Relaxed structures from a DFT study of PtI3 (C2/c)

They can include metastable forms and reference structures, such as a clean host or a free molecule. Learned potentials proposed many of the starting structures, and made any amorphous part.

A crystal (PtI3), relaxed in rev-vdW-DF2:
{"group": "C2/c", "cell": {"a": 6.729, "b": 12.087, "c": 13.439, "beta": 100.75}, "sites": [["I", "8f", 0.109, 0.2546, 0.1212], ["I", "8f", 0.1324, 0.0656, 0.638], ["I", "8f", 0.1427, 0.4009, 0.623], ["Pt", "4d", 0.25, 0.25, 0.5], ["Pt", "4e", 0, 0.0952, 0.25]]}
